Relaxed point defects in SrY2O4 (Pnma)

Each is one defect in a periodic cell, named by the atoms that it adds and removes. Nearby atoms may have rearranged, and its site needn't be the most stable one. Unless it was free, the lattice is the bulk crystal's, which may come from another functional.

O in place of one Y atom (O49Sr12Y23, charge -5), relaxed in r2SCAN+rVV10:
84
Lattice="10.0141 0 0 0 10.2106 0 0 0 11.8798" pbc="T T T"
O 1.285 2.678 0.07
O 1.31 6.004 0.115
O 1.237 9.309 0.075
O 4.352 2.687 0.841
O 4.353 9.306 0.834
O 4.317 5.994 0.868
Y 9.299 2.58 1.22
Y 9.299 9.426 1.245
Y 5.614 0.892 1.344
Y 5.856 4.297 1.254
Y 9.352 5.991 1.26
Y 5.869 7.689 1.267
Sr 2.521 4.145 1.724
Sr 2.513 7.853 1.711
O 7.144 9.429 1.921
O 7.15 2.596 1.953
O 7.223 5.971 1.987
O 9.637 0.913 2.49
O 9.982 4.26 2.451
O 9.919 7.714 2.483
O 4.987 4.309 3.319
O 5.024 7.683 3.345
O 5.062 0.892 3.44
O 2.312 2.86 3.81
O 2.163 6.007 3.823
O 2.283 9.095 3.848
Sr 7.643 0.906 4.071
Sr 7.523 4.295 4.109
Sr 7.562 7.705 4.094
Sr 1.059 0.889 4.399
Y 4.321 2.61 4.557
Y 0.831 4.291 4.571
Y 4.27 6.002 4.574
Y 0.76 7.694 4.563
Y 4.317 9.377 4.586
O 9.343 5.88 4.847
O 9.347 9.439 4.886
O 9.235 2.708 4.974
O 6.238 5.828 5.632
O 6.325 2.611 5.709
O 6.277 9.533 5.667
O 3.749 0.908 6.103
O 3.779 4.291 6.154
O 3.905 7.68 6.154
O 8.06 7.65 6.302
O 0.813 4.282 6.82
O 0.864 7.677 6.82
O 0.784 0.916 6.876
Y 5.806 0.889 7.194
Y 9.298 2.556 7.177
Y 5.804 4.298 7.222
Y 9.201 6.055 7.184
Y 6.062 7.696 7.206
Y 9.203 9.323 7.156
Sr 2.542 2.585 7.64
Sr 2.577 6.012 7.648
Sr 2.523 9.407 7.636
O 7.909 0.893 7.98
O 7.924 4.29 8.002
O 5.181 2.584 8.487
O 5.224 6.015 8.479
O 5.24 9.393 8.478
O 7.95 7.723 8.64
O 0.242 5.972 9.186
O 0.272 9.448 9.203
O 0.173 2.58 9.258
O 2.955 0.888 9.691
O 2.933 4.298 9.702
O 2.911 7.696 9.726
Sr 7.582 2.586 10.023
Sr 7.548 5.978 10.116
Sr 7.553 9.445 10.131
Y 0.728 7.708 10.432
Y 4.241 2.59 10.518
Y 0.802 4.298 10.469
Y 4.246 6.005 10.504
Y 4.261 9.389 10.49
Y 0.881 0.888 10.562
O 5.746 0.911 10.934
O 5.775 4.291 10.879
O 5.758 7.676 10.919
O 8.84 0.914 11.537
O 8.778 4.302 11.569
O 8.764 7.671 11.644

O in place of one Y atom (O49Sr12Y23, charge -2, atomic moments summing to 0.9 μB), loosely relaxed in r2SCAN+rVV10:
84
Lattice="10.0141 0 0 0 10.2106 0 0 0 11.8798" pbc="T T T"
O 1.237 2.582 0.172
O 1.246 5.951 0.156
O 1.239 9.335 0.178
O 4.255 2.614 0.91
O 4.265 5.959 0.901
O 4.262 9.306 0.904
Y 9.206 2.556 1.248
Y 5.786 4.257 1.314
Y 9.254 5.964 1.288
Y 5.79 7.664 1.309
Y 9.211 9.367 1.254
Y 5.67 0.852 1.4
Sr 2.473 4.256 1.736
Sr 2.478 7.659 1.723
O 7.1 2.546 2.047
O 7.142 5.959 2.01
O 7.102 9.374 2.038
Sr 2.203 0.861 2.234
O 9.75 0.858 2.458
O 9.842 4.25 2.506
O 9.834 7.677 2.526
O 4.66 0.862 3.342
O 4.96 4.294 3.4
O 4.969 7.635 3.4
O 2.267 2.832 3.717
O 2.284 9.085 3.664
O 2.103 5.974 3.843
Sr 7.951 0.883 4.149
Sr 7.452 4.295 4.143
Sr 7.449 7.641 4.133
Y 4.237 2.579 4.617
Y 0.761 4.182 4.562
Y 4.196 5.966 4.605
Y 0.792 7.762 4.576
Y 4.232 9.354 4.609
O 9.257 5.979 4.978
O 9.114 2.786 5.087
O 9.093 9.161 5.099
O 1.09 0.228 5.741
O 6.271 2.587 5.749
O 6.273 5.965 5.745
O 6.266 9.342 5.735
O 3.782 0.871 6.208
O 3.75 4.281 6.201
O 3.739 7.657 6.19
O 0.763 4.271 6.859
O 0.751 7.629 6.878
O 0.787 0.884 6.985
Y 5.805 0.857 7.199
Y 9.17 2.645 7.229
Y 9.237 5.965 7.189
Y 5.769 7.67 7.246
Y 5.769 4.261 7.253
Y 9.201 9.294 7.272
Sr 2.565 2.598 7.712
Sr 2.504 5.968 7.699
Sr 2.554 9.344 7.69
O 7.932 0.856 7.983
O 7.895 7.66 8.043
O 7.892 4.278 8.05
O 5.193 2.547 8.536
O 5.162 5.967 8.519
O 5.185 9.377 8.53
O 0.22 2.519 9.219
O 0.134 5.956 9.265
O 0.173 9.374 9.271
O 2.898 0.855 9.745
O 2.887 4.256 9.763
O 2.886 7.661 9.77
Sr 7.493 2.541 10.079
Sr 7.529 5.959 10.066
Sr 7.497 9.377 10.091
Y 0.748 4.246 10.507
Y 4.225 5.96 10.537
Y 0.752 7.659 10.519
Y 0.803 0.849 10.58
Y 4.208 2.544 10.572
Y 4.208 9.373 10.566
O 5.746 4.258 10.936
O 5.748 7.66 10.933
O 5.723 0.857 10.991
O 8.741 0.859 11.545
O 8.723 4.257 11.575
O 8.722 7.655 11.586

O in place of one Y atom (O49Sr12Y23, charge -4, atomic moments summing to 0.9 μB), loosely relaxed in r2SCAN+rVV10:
84
Lattice="10.0141 0 0 0 10.2106 0 0 0 11.8798" pbc="T T T"
O 1.268 2.677 0.082
O 1.315 5.999 0.122
O 1.243 9.311 0.086
O 4.361 2.688 0.824
O 4.363 9.305 0.83
O 4.324 5.995 0.864
Y 9.287 2.576 1.227
Y 5.861 4.298 1.249
Y 9.292 9.422 1.247
Y 5.622 0.894 1.338
Y 9.345 5.994 1.255
Y 5.872 7.688 1.262
Sr 2.525 4.134 1.719
Sr 2.518 7.853 1.709
O 7.146 9.412 1.947
O 7.147 2.597 1.959
O 7.224 5.983 2.003
O 9.617 0.904 2.497
O 9.95 4.27 2.464
O 9.91 7.709 2.486
O 4.989 4.307 3.317
O 5.023 7.682 3.342
O 5.067 0.901 3.436
O 2.296 2.864 3.823
O 2.152 6.001 3.816
O 2.274 9.11 3.833
Sr 7.633 0.901 4.069
Sr 7.519 4.296 4.102
Sr 7.541 7.699 4.136
Sr 1.039 0.891 4.392
Y 4.259 5.996 4.549
Y 4.314 2.612 4.556
Y 0.814 4.295 4.558
Y 0.786 7.692 4.559
Y 4.306 9.389 4.554
O 9.316 5.928 4.896
O 9.317 9.382 4.915
O 9.233 2.712 4.98
O 6.238 5.878 5.627
O 6.329 2.613 5.704
O 6.26 9.492 5.656
O 3.757 0.906 6.1
O 3.877 7.681 6.148
O 3.794 4.298 6.151
O 8.06 7.675 6.481
O 0.815 4.289 6.819
O 0.875 7.679 6.826
O 0.786 0.911 6.874
Y 5.815 0.89 7.177
Y 9.295 2.562 7.177
Y 5.815 4.298 7.209
Y 9.271 5.998 7.204
Y 5.922 7.7 7.188
Y 9.284 9.391 7.176
Sr 2.549 2.585 7.639
Sr 2.554 9.41 7.639
Sr 2.593 6.005 7.65
O 7.92 0.885 7.973
O 7.937 4.296 7.999
O 5.2 2.584 8.473
O 5.207 6.013 8.467
O 7.936 7.708 8.509
O 5.221 9.395 8.463
O 0.232 5.98 9.205
O 0.26 9.434 9.223
O 0.177 2.577 9.256
O 2.958 0.888 9.693
O 2.937 4.296 9.705
O 2.929 7.698 9.72
Sr 7.59 2.582 10.026
Sr 7.549 5.96 10.108
Sr 7.56 9.453 10.118
Y 4.257 2.589 10.503
Y 0.806 4.291 10.477
Y 4.247 6.003 10.512
Y 0.771 7.704 10.46
Y 4.265 9.393 10.498
Y 0.887 0.891 10.577
O 5.767 0.899 10.922
O 5.789 4.301 10.867
O 5.784 7.678 10.896
O 8.831 0.903 11.534
O 8.769 4.306 11.566
O 8.76 7.672 11.596

Sr in place of one O atom (O47Sr13Y24, charge +2), relaxed in r2SCAN+rVV10:
84
Lattice="10.0141 0 0 0 10.2106 0 0 0 11.8798" pbc="T T T"
O 1.295 5.956 0.209
O 1.293 2.594 0.329
O 1.293 9.319 0.331
O 4.297 2.533 0.904
O 4.271 5.956 0.931
O 4.298 9.38 0.903
Y 5.869 0.851 1.248
Y 5.802 4.258 1.29
Y 9.267 5.956 1.301
Y 5.801 7.655 1.29
Y 9.225 2.608 1.42
Y 9.225 9.304 1.421
Sr 2.502 4.267 1.788
Sr 2.502 7.644 1.788
Sr 2.627 0.85 1.87
O 7.122 2.569 2.108
O 7.142 5.956 2.07
O 7.122 9.343 2.108
O 9.911 0.851 2.533
O 9.923 4.302 2.591
O 9.926 7.609 2.589
O 4.945 0.851 3.36
O 4.926 4.245 3.363
O 4.925 7.668 3.363
O 2.209 2.542 3.871
O 2.157 5.956 3.867
O 2.209 9.371 3.872
Sr 7.508 0.851 4.076
Sr 7.5 4.319 4.084
Sr 7.498 7.594 4.085
Y 0.808 0.851 4.512
Y 4.321 2.554 4.584
Y 0.825 4.263 4.611
Y 4.273 5.956 4.582
Y 0.825 7.649 4.61
Y 4.321 9.358 4.585
O 9.257 2.584 4.817
O 9.255 9.327 4.815
O 9.298 5.957 5.053
O 6.28 5.956 5.712
O 6.507 2.585 5.825
O 6.505 9.326 5.824
O 3.772 4.267 6.115
O 3.772 7.645 6.115
O 3.842 0.851 6.17
Y 8.813 2.718 6.925
O 0.661 4.172 6.868
O 0.659 7.743 6.868
Y 8.814 9.194 6.923
Y 5.799 0.851 7.305
Y 5.768 4.311 7.27
Y 9.254 5.956 7.309
Y 5.768 7.602 7.27
Sr 2.733 2.759 7.588
Sr 2.733 9.152 7.589
Sr 2.478 5.955 7.752
O 8.006 0.85 7.933
O 7.834 4.34 8.073
O 7.833 7.574 8.073
Sr 0.685 0.85 8.341
O 5.106 2.568 8.47
O 5.014 5.956 8.487
O 5.106 9.344 8.47
O 0.19 5.956 9.307
O 9.941 2.559 9.494
O 9.942 9.355 9.498
O 2.848 4.234 9.747
O 2.848 7.679 9.746
O 2.745 0.851 9.769
Sr 7.561 2.572 10.135
Sr 7.503 5.956 10.144
Sr 7.562 9.34 10.134
Y 4.206 2.553 10.538
Y 4.207 9.359 10.538
Y 0.748 4.255 10.58
Y 4.169 5.956 10.566
Y 0.748 7.656 10.582
O 5.731 0.851 10.884
O 5.709 4.261 10.924
O 5.709 7.651 10.924
Y 0.745 0.85 11.036
O 8.722 4.26 11.701
O 8.722 7.652 11.701
O 8.668 0.851 11.795

Sr in place of one O atom (O47Sr13Y24, charge +4), relaxed in r2SCAN+rVV10:
84
Lattice="10.0141 0 0 0 10.2106 0 0 0 11.8798" pbc="T T T"
O 1.168 2.549 0.217
O 1.167 9.367 0.218
O 1.243 5.957 0.265
Y 6.477 0.855 0.659
O 4.433 2.313 0.969
O 4.299 5.957 0.994
O 4.429 9.587 0.963
Y 5.808 7.679 1.349
Y 9.249 2.611 1.385
Y 5.807 4.229 1.352
Y 9.225 5.957 1.364
Y 9.248 9.304 1.385
Sr 2.191 0.854 1.519
Sr 2.489 4.248 1.796
Sr 2.489 7.667 1.795
O 7.076 2.407 2.16
O 7.088 5.956 2.164
O 7.071 9.509 2.159
O 9.909 0.851 2.569
O 9.892 4.261 2.602
O 9.89 7.654 2.602
Sr 4.76 0.825 2.827
O 4.839 4.122 3.398
O 4.837 7.8 3.399
O 2.275 2.477 3.733
O 2.281 9.44 3.733
O 2.16 5.958 3.817
Sr 7.745 0.853 4.224
Sr 7.474 4.244 4.216
Sr 7.473 7.67 4.216
Y 4.285 5.957 4.531
Y 0.94 0.852 4.62
Y 0.785 4.286 4.626
Y 0.783 7.628 4.625
O 9.358 2.549 4.996
Y 4.09 2.793 4.974
O 9.304 5.957 5.024
Y 4.085 9.116 4.987
O 9.358 9.366 4.995
O 6.204 2.507 5.637
O 6.202 9.406 5.636
O 6.247 5.957 5.711
O 3.68 0.852 6.029
O 3.677 4.394 6.225
O 3.676 7.512 6.231
O 0.78 0.851 6.876
O 0.748 4.254 6.872
O 0.748 7.659 6.871
Y 9.257 2.549 7.225
Y 9.256 9.364 7.224
Y 5.756 0.851 7.268
Y 5.777 4.302 7.313
Y 9.234 5.956 7.294
Y 5.777 7.607 7.316
Sr 2.477 5.955 7.787
O 7.883 0.851 7.938
Sr 2.432 2.569 7.864
Sr 2.43 9.343 7.867
O 7.874 4.236 7.984
O 7.875 7.677 7.984
O 4.988 2.587 8.41
O 4.985 9.325 8.406
O 5.184 5.954 8.596
O 0.099 2.572 9.311
O 0.099 9.342 9.311
O 0.06 5.957 9.356
O 2.799 0.85 9.861
Sr 7.564 2.643 9.941
O 2.855 4.246 9.871
O 2.854 7.665 9.872
Sr 7.566 9.269 9.943
Sr 7.503 5.955 10.168
O 5.806 0.85 10.543
Y 0.672 0.852 10.508
Y 4.222 2.548 10.535
Y 4.224 9.362 10.532
Y 0.726 4.277 10.607
Y 4.187 5.955 10.611
Y 0.726 7.637 10.609
O 5.722 4.201 10.997
O 5.723 7.708 10.993
O 8.525 0.852 11.705
O 8.68 4.243 11.722
O 8.679 7.67 11.723

Sr in place of one O atom (O47Sr13Y24, charge -2, atomic moments summing to 1 μB), loosely relaxed in r2SCAN+rVV10:
84
Lattice="10.0141 0 0 0 10.2106 0 0 0 11.8798" pbc="T T T"
O 1.303 5.942 0.209
O 1.295 2.584 0.297
O 1.29 9.328 0.333
O 4.294 2.544 0.91
O 4.286 5.954 0.93
O 4.307 9.366 0.913
Y 5.867 0.851 1.27
Y 5.808 4.253 1.285
Y 9.295 5.945 1.321
Y 5.844 7.654 1.304
Y 9.26 2.594 1.422
Y 9.266 9.32 1.464
Sr 2.503 4.256 1.794
Sr 2.52 7.647 1.8
Sr 2.571 0.85 1.888
O 7.137 2.579 2.087
O 7.162 5.93 2.056
O 7.138 9.355 2.091
O 9.962 0.873 2.549
O 0.005 4.29 2.539
O 0.003 7.592 2.544
O 4.963 0.86 3.33
O 4.941 4.256 3.351
O 4.962 7.651 3.356
O 2.243 2.553 3.764
O 2.188 5.965 3.849
O 2.244 9.346 3.777
Sr 7.548 0.866 4.114
Sr 7.497 4.32 4.091
Sr 7.526 7.591 4.158
Y 4.3 2.547 4.592
Y 0.856 4.235 4.65
Y 4.272 5.958 4.599
Y 0.833 7.679 4.635
Y 4.323 9.369 4.588
Y 0.807 0.844 4.654
O 9.252 9.293 4.671
O 9.219 2.692 4.765
O 9.311 5.882 4.936
O 6.291 5.902 5.735
O 6.461 2.603 5.806
O 6.446 9.386 5.786
O 3.91 0.856 6.074
O 3.736 4.267 6.095
O 3.814 7.643 6.09
Y 8.857 2.715 6.905
O 0.637 4.327 6.894
O 0.701 7.609 6.898
Y 8.812 9.18 6.851
Y 9.132 6.041 7.223
Y 5.811 0.856 7.297
Y 5.74 4.29 7.283
Y 5.858 7.617 7.254
Sr 2.642 2.743 7.602
Sr 2.734 9.151 7.582
Sr 2.435 5.961 7.733
O 7.885 0.893 8.136
O 7.78 4.329 8.112
Sr 0.65 0.763 8.22
O 7.776 7.618 8.337
O 5.063 2.562 8.486
O 5.006 5.976 8.479
O 5.105 9.34 8.48
O 0.083 5.959 9.34
O 9.978 2.556 9.443
O 9.932 9.325 9.554
O 2.766 0.841 9.822
O 2.837 4.25 9.795
O 2.836 7.669 9.81
Sr 7.554 2.556 10.084
Sr 7.52 5.959 10.147
Sr 7.55 9.359 10.106
Y 4.174 2.545 10.546
Y 4.197 9.36 10.546
Y 0.722 4.257 10.556
Y 4.172 5.962 10.558
Y 0.72 7.639 10.592
Y 0.738 0.84 10.95
O 5.712 0.86 10.911
O 5.705 4.255 10.925
O 5.701 7.649 10.95
O 8.728 4.247 11.705
O 8.685 0.86 11.807
O 8.712 7.649 11.757

Sr in place of one O atom (O47Sr13Y24, charge +3, atomic moments summing to 0.7 μB), loosely relaxed in r2SCAN+rVV10:
84
Lattice="10.0141 0 0 0 10.2106 0 0 0 11.8798" pbc="T T T"
O 1.225 2.544 0.252
O 1.24 5.957 0.28
O 1.224 9.37 0.252
Y 6.555 0.852 0.543
O 4.444 2.349 0.911
O 4.439 9.556 0.911
O 4.293 5.956 0.975
Y 5.801 4.228 1.341
Y 5.802 7.682 1.339
Y 9.286 2.603 1.397
Y 9.21 5.956 1.358
Y 9.286 9.309 1.397
Sr 2.305 0.852 1.611
Sr 2.491 4.259 1.816
Sr 2.492 7.656 1.815
O 7.106 2.411 2.112
O 7.105 9.499 2.11
O 7.078 5.955 2.157
O 9.925 0.851 2.585
O 9.844 4.272 2.617
O 9.842 7.641 2.618
Sr 5.11 0.842 2.699
O 4.806 4.099 3.38
O 4.807 7.817 3.38
O 2.127 2.581 3.819
O 2.132 5.957 3.812
O 2.127 9.332 3.82
Sr 7.463 4.245 4.206
Sr 7.463 7.669 4.206
Sr 7.728 0.852 4.297
Y 4.251 5.957 4.537
Y 0.906 0.851 4.641
Y 0.77 4.283 4.638
Y 0.769 7.63 4.637
Y 4.05 2.679 4.926
Y 4.049 9.233 4.93
O 9.312 2.55 5.017
O 9.254 5.956 5.043
O 9.311 9.363 5.018
O 6.186 2.505 5.654
O 6.223 5.956 5.672
O 6.186 9.409 5.654
O 3.671 4.356 6.204
O 3.67 7.556 6.205
O 3.598 0.852 6.262
O 0.736 0.851 6.886
O 0.737 4.258 6.887
O 0.736 7.655 6.886
Y 9.253 2.55 7.238
Y 9.253 9.363 7.238
Y 5.721 0.851 7.315
Y 5.757 4.293 7.26
Y 9.229 5.956 7.294
Y 5.757 7.618 7.261
Sr 2.443 2.567 7.848
Sr 2.493 5.956 7.766
Sr 2.442 9.345 7.849
O 7.877 0.851 7.945
O 7.864 4.245 7.984
O 7.864 7.668 7.984
O 5.018 2.619 8.434
O 5.016 9.293 8.432
O 5.16 5.955 8.556
O 0.105 2.568 9.333
O 0.104 9.345 9.333
O 0.063 5.957 9.373
O 2.822 0.851 9.856
Sr 7.574 2.67 9.92
O 2.859 4.258 9.872
O 2.859 7.654 9.872
Sr 7.574 9.242 9.921
Sr 7.507 5.956 10.146
O 5.817 0.85 10.474
Y 0.706 0.851 10.541
Y 4.218 2.561 10.526
Y 4.218 9.35 10.526
Y 0.739 4.273 10.616
Y 4.209 5.956 10.588
Y 0.739 7.639 10.617
O 5.745 4.218 10.983
O 5.745 7.694 10.982
O 8.604 0.852 11.68
O 8.697 4.234 11.717
O 8.696 7.678 11.717

Sr in place of one O atom (O47Sr13Y24, charge -1, atomic moments summing to 1.8 μB), loosely relaxed in r2SCAN+rVV10:
84
Lattice="10.0141 0 0 0 10.2106 0 0 0 11.8798" pbc="T T T"
O 1.309 5.952 0.205
O 1.324 2.588 0.294
O 1.331 9.335 0.307
O 4.304 2.539 0.919
O 4.29 5.956 0.933
O 4.308 9.373 0.919
Y 5.854 0.852 1.272
Y 5.82 4.254 1.313
Y 9.296 5.954 1.329
Y 5.828 7.656 1.308
Y 9.267 2.584 1.422
Y 9.269 9.331 1.425
Sr 2.515 4.261 1.792
Sr 2.521 7.648 1.792
Sr 2.586 0.852 1.885
O 7.142 2.555 2.094
O 7.162 5.951 2.06
O 7.142 9.361 2.089
O -0.001 0.855 2.521
O 0.008 4.287 2.534
O 0.017 7.622 2.526
O 4.94 0.853 3.366
O 4.933 4.25 3.378
O 4.937 7.658 3.374
O 2.235 2.554 3.779
O 2.239 9.36 3.784
O 2.193 5.96 3.866
Sr 7.507 0.859 4.107
Sr 7.513 4.309 4.137
Sr 7.51 7.595 4.122
Y 0.819 0.855 4.632
Y 4.297 2.55 4.613
Y 0.841 4.25 4.621
Y 4.278 5.955 4.622
Y 0.839 7.673 4.616
Y 4.304 9.362 4.603
O 9.244 2.59 4.726
O 9.235 9.32 4.694
O 9.339 5.965 4.874
O 6.3 5.95 5.749
O 6.41 2.543 5.793
O 6.422 9.371 5.793
O 3.757 4.262 6.134
O 3.765 7.648 6.126
O 3.798 0.849 6.17
Y 8.814 9.111 6.835
Y 8.867 2.807 6.879
O 0.666 4.33 6.873
O 0.642 7.646 6.878
Y 9.073 5.956 7.186
Y 5.807 0.853 7.309
Y 5.81 4.291 7.287
Y 5.814 7.61 7.283
Sr 2.678 2.761 7.64
Sr 2.712 9.148 7.618
Sr 2.376 5.96 7.735
O 7.923 0.847 8.058
Sr 0.513 0.79 8.168
O 7.777 4.308 8.296
O 7.778 7.611 8.291
O 5.089 2.569 8.495
O 5.01 5.956 8.485
O 5.09 9.337 8.49
O 0.142 5.959 9.296
O 0.01 2.551 9.457
O 9.975 9.357 9.555
O 2.751 0.847 9.722
O 2.843 4.248 9.775
O 2.84 7.673 9.777
Sr 7.579 2.555 10.094
Sr 7.567 9.349 10.102
Sr 7.518 5.957 10.152
Y 4.199 2.555 10.55
Y 0.725 4.267 10.561
Y 4.175 5.958 10.553
Y 0.726 7.637 10.58
Y 4.196 9.358 10.552
Y 0.779 0.852 10.948
O 5.708 0.851 10.912
O 5.695 4.251 10.95
O 5.691 7.661 10.95
O 8.739 4.25 11.719
O 8.726 7.651 11.737
O 8.709 0.86 11.785

Sr in place of one O atom (O47Sr13Y24, charge -3, atomic moments summing to 2 μB), loosely relaxed in r2SCAN+rVV10:
84
Lattice="10.0141 0 0 0 10.2106 0 0 0 11.8798" pbc="T T T"
O 1.338 5.947 0.216
O 1.347 2.642 0.281
O 1.356 9.277 0.306
O 4.34 2.595 0.992
O 4.31 5.955 0.954
O 4.346 9.314 0.991
Y 5.847 0.849 1.305
Y 5.838 4.249 1.312
Y 9.313 5.952 1.335
Y 5.846 7.659 1.303
Y 9.303 2.575 1.377
Y 9.308 9.338 1.389
Sr 2.599 0.851 1.844
Sr 2.53 4.26 1.791
Sr 2.54 7.647 1.799
O 7.172 2.554 2.068
O 7.184 5.95 2.075
O 7.171 9.36 2.062
O 0.038 0.858 2.474
O 0.06 4.287 2.489
O 0.065 7.617 2.485
O 4.976 0.851 3.394
O 4.961 4.256 3.409
O 4.962 7.652 3.404
O 2.242 2.563 3.811
O 2.244 9.352 3.811
O 2.208 5.963 3.862
Sr 7.536 0.865 4.138
Sr 7.497 4.318 4.134
Sr 7.489 7.591 4.116
Y 0.764 0.856 4.575
Y 4.292 2.545 4.635
O 9.26 2.663 4.641
Y 0.839 4.255 4.597
Y 4.278 5.953 4.644
Y 0.827 7.669 4.597
O 9.25 9.266 4.603
Y 4.293 9.366 4.625
O 9.326 5.958 4.824
O 6.418 2.553 5.82
O 6.267 5.955 5.778
O 6.442 9.349 5.824
O 3.843 0.844 6.141
O 3.747 4.257 6.145
O 3.751 7.654 6.143
Y 8.721 9.082 6.749
Y 8.792 2.839 6.802
O 0.649 4.339 6.832
O 0.627 7.633 6.839
Y 9.047 5.968 7.146
Y 5.8 0.854 7.347
Y 5.784 4.278 7.311
Y 5.769 7.621 7.319
Sr 2.613 2.708 7.69
Sr 2.353 5.967 7.74
Sr 2.644 9.219 7.669
Sr 0.15 0.792 8.103
O 7.788 0.853 8.308
O 7.762 4.31 8.297
O 7.755 7.615 8.282
O 5.061 2.568 8.519
O 5.027 5.95 8.518
O 5.056 9.343 8.512
O 0.135 5.962 9.282
O 2.703 0.844 9.407
O 0.093 2.568 9.476
O 0.056 9.337 9.588
O 2.846 4.26 9.792
O 2.848 7.652 9.793
Sr 7.58 2.556 10.123
Sr 7.525 5.957 10.149
Sr 7.584 9.351 10.13
Y 4.145 2.498 10.6
Y 0.736 4.275 10.57
Y 4.187 5.952 10.57
Y 0.748 7.622 10.597
Y 4.147 9.41 10.598
Y 0.959 0.846 10.875
O 5.732 0.851 10.95
O 5.699 4.245 10.969
O 5.699 7.663 10.963
O 8.743 4.269 11.715
O 8.734 7.633 11.736
O 8.809 0.858 11.766

Y in place of one O atom (O47Sr12Y25, charge +1, atomic moments summing to 1.4 μB), relaxed in r2SCAN+rVV10:
84
Lattice="10.0141 0 0 0 10.2106 0 0 0 11.8798" pbc="T T T"
O 1.329 5.955 0.186
O 1.35 2.607 0.301
O 1.35 9.308 0.301
O 4.303 2.535 0.926
O 4.288 5.956 0.949
O 4.303 9.377 0.926
Y 5.852 0.85 1.263
Y 5.812 4.252 1.31
Y 9.29 5.956 1.297
Y 5.809 7.661 1.306
Y 9.268 2.592 1.401
Y 9.269 9.321 1.402
Sr 2.522 4.266 1.787
Sr 2.522 7.645 1.787
Sr 2.626 0.851 1.925
O 7.153 2.554 2.083
O 7.165 5.957 2.052
O 7.152 9.356 2.082
O 0.03 0.851 2.484
O 10.009 4.3 2.527
O 0.001 7.613 2.522
O 4.949 0.85 3.377
O 4.95 4.249 3.393
O 4.948 7.665 3.392
O 2.219 2.54 3.891
O 2.188 5.956 3.861
O 2.219 9.375 3.89
Sr 7.489 0.854 4.07
Sr 7.492 4.323 4.099
Sr 7.485 7.589 4.087
Y 0.794 0.853 4.554
Y 4.315 2.552 4.633
Y 0.834 4.274 4.581
Y 4.279 5.956 4.623
Y 0.834 7.641 4.581
Y 4.312 9.361 4.631
O 9.274 2.576 4.71
O 9.267 9.331 4.701
O 9.304 5.967 4.953
O 6.478 2.556 5.823
O 6.291 5.962 5.759
O 6.485 9.348 5.824
O 3.755 4.259 6.144
O 3.749 7.656 6.144
O 3.865 0.85 6.164
Y 8.764 2.842 6.792
O 0.612 4.203 6.818
O 0.601 7.717 6.817
Y 8.748 9.075 6.777
Y 5.801 0.851 7.333
Y 5.761 4.301 7.309
Y 9.146 5.953 7.254
Y 5.749 7.61 7.313
Sr 2.655 2.681 7.655
Sr 2.436 5.957 7.732
Sr 2.651 9.235 7.654
O 7.923 0.843 8.122
O 7.787 4.33 8.233
O 7.785 7.578 8.213
Y 0.159 0.845 8.3
O 5.089 2.562 8.498
O 5.01 5.953 8.513
O 5.083 9.351 8.497
O 0.204 5.957 9.257
O 0.04 2.561 9.456
O 0.039 9.349 9.461
O 2.724 0.849 9.707
O 2.857 4.241 9.767
O 2.858 7.67 9.766
Sr 7.569 2.579 10.122
Sr 7.57 9.33 10.122
Sr 7.499 5.956 10.157
Y 4.208 2.56 10.551
Y 0.762 4.28 10.571
Y 4.165 5.955 10.575
Y 0.764 7.63 10.573
Y 4.205 9.353 10.551
O 5.719 0.85 10.91
O 5.701 7.661 10.949
Y 0.875 0.852 11.009
O 5.701 4.251 10.952
O 8.76 4.253 11.693
O 8.759 7.659 11.693
O 8.759 0.85 11.753

Y in place of one O atom (O47Sr12Y25, charge +3), relaxed in r2SCAN+rVV10:
84
Lattice="10.0141 0 0 0 10.2106 0 0 0 11.8798" pbc="T T T"
O 1.304 5.956 0.185
O 1.325 2.629 0.319
O 1.325 9.283 0.32
O 4.293 2.532 0.9
O 4.279 5.956 0.933
O 4.293 9.381 0.9
Y 5.851 0.851 1.245
Y 5.799 4.255 1.296
Y 9.269 5.956 1.292
Y 5.799 7.658 1.296
Y 9.232 2.616 1.434
Y 9.232 9.296 1.435
Sr 2.515 4.273 1.795
Sr 2.515 7.638 1.795
Sr 2.659 0.85 1.936
O 7.132 2.556 2.098
O 7.149 5.956 2.056
O 7.132 9.356 2.098
O 0.026 0.851 2.472
O 9.929 4.308 2.585
O 9.931 7.603 2.584
O 4.939 0.851 3.365
O 4.939 4.242 3.371
O 4.939 7.671 3.371
O 2.213 2.54 3.903
O 2.163 5.956 3.868
O 2.213 9.373 3.904
Sr 7.476 0.851 4.078
Sr 7.497 4.325 4.081
Sr 7.497 7.587 4.082
Y 0.795 0.851 4.529
Y 4.321 2.559 4.603
Y 0.83 4.271 4.603
Y 4.28 5.956 4.591
Y 0.83 7.642 4.603
Y 4.321 9.354 4.604
O 9.269 2.55 4.801
O 9.267 9.362 4.8
O 9.289 5.957 5.047
O 6.28 5.956 5.725
O 6.534 2.582 5.847
O 6.532 9.33 5.846
O 3.77 4.266 6.124
O 3.77 7.647 6.124
O 3.87 0.851 6.175
O 0.638 4.169 6.848
O 0.637 7.745 6.849
Y 8.787 2.755 6.897
Y 8.788 9.157 6.896
Y 5.805 0.851 7.317
Y 5.751 4.311 7.284
Y 9.248 5.956 7.305
Y 5.751 7.601 7.284
Sr 2.692 2.727 7.581
Sr 2.691 9.184 7.582
Sr 2.483 5.955 7.738
O 8.097 0.85 7.961
O 7.826 4.338 8.085
O 7.826 7.575 8.085
Y 0.503 0.851 8.474
O 5.099 2.555 8.479
O 5.025 5.956 8.509
O 5.1 9.357 8.479
O 0.196 5.956 9.299
O 9.963 2.566 9.417
O 9.964 9.348 9.42
O 2.553 0.852 9.598
O 2.848 4.234 9.74
O 2.848 7.679 9.74
Sr 7.554 2.579 10.149
Sr 7.491 5.956 10.137
Sr 7.555 9.334 10.149
Y 4.204 2.577 10.533
Y 4.205 9.335 10.533
Y 0.761 4.27 10.577
Y 4.155 5.956 10.57
Y 0.761 7.641 10.578
O 5.705 0.851 10.873
O 5.695 4.244 10.923
O 5.695 7.668 10.923
Y 0.808 0.85 11.159
O 8.739 4.244 11.688
O 8.739 7.668 11.688
O 8.708 0.851 11.761
